Relaxed crystal structures

Ta5Al3B (P63/mcm), relaxed in r2SCAN:
{"group": "P6_3/mcm", "cell": {"a": 7.817, "c": 5.302}, "sites": [["Ta", "4d", "1/3", "2/3", 0], ["Ta", "6g", 0.2414, 0, 0.25], ["Al", "6g", 0.596, 0, 0.25], ["B", "2b", 0, 0, 0]]}

TaPd6In (P4/mmm), relaxed in r2SCAN:
{"group": "P4/mmm", "cell": {"a": 3.959, "c": 7.945}, "sites": [["Ta", "1a", 0, 0, 0], ["Pd", "1c", 0.5, 0.5, 0], ["Pd", "1d", 0.5, 0.5, 0.5], ["Pd", "4i", 0, 0.5, 0.238], ["In", "1b", 0, 0, 0.5]]}

YTaB4 (Pbam), relaxed in r2SCAN:
{"group": "Pbam", "cell": {"a": 6.161, "b": 11.916, "c": 3.577}, "sites": [["Y", "4g", 0.1259, 0.1509, 0], ["Ta", "4g", 0.1339, 0.4132, 0], ["B", "4h", 0.294, 0.312, 0.5], ["B", "4h", 0.3678, 0.4687, 0.5], ["B", "4h", 0.3835, 0.0483, 0.5], ["B", "4h", 0.4769, 0.1938, 0.5]]}

Ta3W6Mo (P21/m), relaxed in r2SCAN:
{"group": "P2_1/m", "cell": {"a": 7.845, "b": 4.526, "c": 9.59, "beta": 105.68}, "sites": [["Ta", "2e", 0.0498, 0.25, 0.4001], ["Ta", "2e", 0.2506, 0.25, 1], ["Ta", "2e", 0.8501, 0.25, 0.7999], ["W", "2e", 0.155, 0.25, 0.6989], ["W", "2e", 0.3556, 0.25, 0.3033], ["W", "2e", 0.5473, 0.25, 0.8983], ["W", "2e", 0.6493, 0.25, 0.2003], ["W", "2e", 0.7446, 0.25, 0.4983], ["W", "2e", 0.9477, 0.25, 0.1014], ["Mo", "2e", 0.4502, 0.25, 0.5997]]}

Ta3W6Mo (P4/mmm), relaxed in r2SCAN:
{"group": "P4/mmm", "cell": {"a": 3.198, "c": 16.018}, "sites": [["Mo", "1a", 0, 0, 0], ["Ta", "2h", 0.5, 0.5, 0.1], ["W", "2g", 0, 0, 0.2032], ["W", "2h", 0.5, 0.5, 0.3004], ["W", "2g", 0, 0, 0.3983], ["Ta", "1d", 0.5, 0.5, 0.5]]}

Hf4TaRu5 (P4/mmm), relaxed in r2SCAN:
{"group": "P4/mmm", "cell": {"a": 3.214, "c": 16.064}, "sites": [["Hf", "2g", 0, 0, 0.1986], ["Hf", "2g", 0, 0, 0.3994], ["Ta", "1a", 0, 0, 0], ["Ru", "1d", 0.5, 0.5, 0.5], ["Ru", "2h", 0.5, 0.5, 0.0956], ["Ru", "2h", 0.5, 0.5, 0.2979]]}
